Relaxed structures: Ni8In2P

In Ni8In2P, one P atom in 4 was replaced by O, Sb or Te. All runs used one cell of 44 atoms, in which the atoms and the lattice relaxed.

Ni8In2P (P4/mmm), relaxed in r2SCAN:
{"group": "P4/mmm", "cell": {"a": 3.662, "c": 10.09}, "sites": [["In", "2h", 0.5, 0.5, 0.3134], ["Ni", "2e", 0, 0.5, 0.5], ["Ni", "2g", 0, 0, 0.3183], ["Ni", "4i", 0, 0.5, 0.1252], ["P", "1a", 0, 0, 0]]}

Ni8In2P (P4/mmm), relaxed in PBEsol:
{"group": "P4/mmm", "cell": {"a": 3.653, "c": 10.037}, "sites": [["In", "2h", 0.5, 0.5, 0.3134], ["Ni", "2e", 0, 0.5, 0.5], ["Ni", "2g", 0, 0, 0.3182], ["Ni", "4i", 0, 0.5, 0.1253], ["P", "1a", 0, 0, 0]]}

Ni8In2P (P4/mmm), relaxed in r2SCAN+SOC:
{"group": "P4/mmm", "cell": {"a": 3.662, "c": 10.092}, "sites": [["In", "2h", 0.5, 0.5, 0.3133], ["Ni", "2e", 0, 0.5, 0.5], ["Ni", "2g", 0, 0, 0.3183], ["Ni", "4i", 0, 0.5, 0.1252], ["P", "1a", 0, 0, 0]]}

O substituting for P in Ni8In2P (P4/mmm), 1 in 4, relaxed in r2SCAN:
{"group": "I4/mmm", "cell": {"a": 7.299, "c": 20.131}, "sites": [["In", "16m", 0.2493, 0.2493, 0.1564], ["Ni", "4e", 0, 0, 0.1599], ["Ni", "4e", 0, 0, 0.3398], ["Ni", "8g", 0, 0.5, 0.1562], ["Ni", "16n", 0, 0.2447, 0.0617], ["Ni", "16n", 0, 0.2503, 0.4375], ["Ni", "16n", 0, 0.2524, 0.2499], ["O", "2a", 0, 0, 0], ["P", "2b", 0, 0, 0.5], ["P", "4c", 0, 0.5, 0]]}

O substituting for P in Ni8In2P (P4/mmm), 1 in 4, relaxed in PBEsol:
{"group": "I4/mmm", "cell": {"a": 7.28, "c": 20.024}, "sites": [["In", "16m", 0.2492, 0.2492, 0.1563], ["Ni", "4e", 0, 0, 0.1595], ["Ni", "4e", 0, 0, 0.3398], ["Ni", "8g", 0, 0.5, 0.1565], ["Ni", "16n", 0, 0.2446, 0.0615], ["Ni", "16n", 0, 0.2503, 0.4374], ["Ni", "16n", 0, 0.2521, 0.25], ["O", "2a", 0, 0, 0], ["P", "2b", 0, 0, 0.5], ["P", "4c", 0, 0.5, 0]]}

Sb substituting for P in Ni8In2P (P4/mmm), 1 in 4, relaxed in r2SCAN:
{"group": "I4/mmm", "cell": {"a": 7.426, "c": 20.122}, "sites": [["In", "16m", 0.2479, 0.2479, 0.342], ["Ni", "4e", 0, 0, 0.1578], ["Ni", "4e", 0, 0, 0.3401], ["Ni", "8g", 0, 0.5, 0.1639], ["Ni", "16n", 0, 0.2467, 0.4369], ["Ni", "16n", 0, 0.2471, 0.2494], ["Ni", "16n", 0, 0.2706, 0.0682], ["P", "2b", 0, 0, 0.5], ["P", "4c", 0, 0.5, 0], ["Sb", "2a", 0, 0, 0]]}

Sb substituting for P in Ni8In2P (P4/mmm), 1 in 4, relaxed in PBEsol:
{"group": "I4/mmm", "cell": {"a": 7.403, "c": 20.039}, "sites": [["In", "16m", 0.2479, 0.2479, 0.342], ["Ni", "4e", 0, 0, 0.1579], ["Ni", "4e", 0, 0, 0.3402], ["Ni", "8g", 0, 0.5, 0.1638], ["Ni", "16n", 0, 0.2469, 0.437], ["Ni", "16n", 0, 0.2471, 0.2494], ["Ni", "16n", 0, 0.27, 0.0682], ["P", "2b", 0, 0, 0.5], ["P", "4c", 0, 0.5, 0], ["Sb", "2a", 0, 0, 0]]}

Te substituting for P in Ni8In2P (P4/mmm), 1 in 4, relaxed in r2SCAN:
{"group": "I4/mmm", "cell": {"a": 7.415, "c": 20.181}, "sites": [["In", "16m", 0.2478, 0.2478, 0.3417], ["Ni", "4e", 0, 0, 0.1593], ["Ni", "4e", 0, 0, 0.3403], ["Ni", "8g", 0, 0.5, 0.1624], ["Ni", "16n", 0, 0.2473, 0.437], ["Ni", "16n", 0, 0.2486, 0.2494], ["Ni", "16n", 0, 0.2686, 0.0682], ["P", "2b", 0, 0, 0.5], ["P", "4c", 0, 0.5, 0], ["Te", "2a", 0, 0, 0]]}

Te substituting for P in Ni8In2P (P4/mmm), 1 in 4, relaxed in PBEsol:
{"group": "I4/mmm", "cell": {"a": 7.393, "c": 20.083}, "sites": [["In", "16m", 0.2478, 0.2478, 0.3418], ["Ni", "4e", 0, 0, 0.1592], ["Ni", "4e", 0, 0, 0.3404], ["Ni", "8g", 0, 0.5, 0.1624], ["Ni", "16n", 0, 0.2474, 0.437], ["Ni", "16n", 0, 0.2485, 0.2494], ["Ni", "16n", 0, 0.2681, 0.0681], ["P", "2b", 0, 0, 0.5], ["P", "4c", 0, 0.5, 0], ["Te", "2a", 0, 0, 0]]}

Te substituting for P in Ni8In2P (P4/mmm), 1 in 4, relaxed in r2SCAN+SOC:
{"group": "I4/mmm", "cell": {"a": 7.414, "c": 20.178}, "sites": [["In", "16m", 0.2478, 0.2478, 0.3417], ["Ni", "4e", 0, 0, 0.1593], ["Ni", "4e", 0, 0, 0.3403], ["Ni", "8g", 0, 0.5, 0.1624], ["Ni", "16n", 0, 0.2473, 0.437], ["Ni", "16n", 0, 0.2486, 0.2494], ["Ni", "16n", 0, 0.2686, 0.0682], ["P", "2b", 0, 0, 0.5], ["P", "4c", 0, 0.5, 0], ["Te", "2a", 0, 0, 0]]}
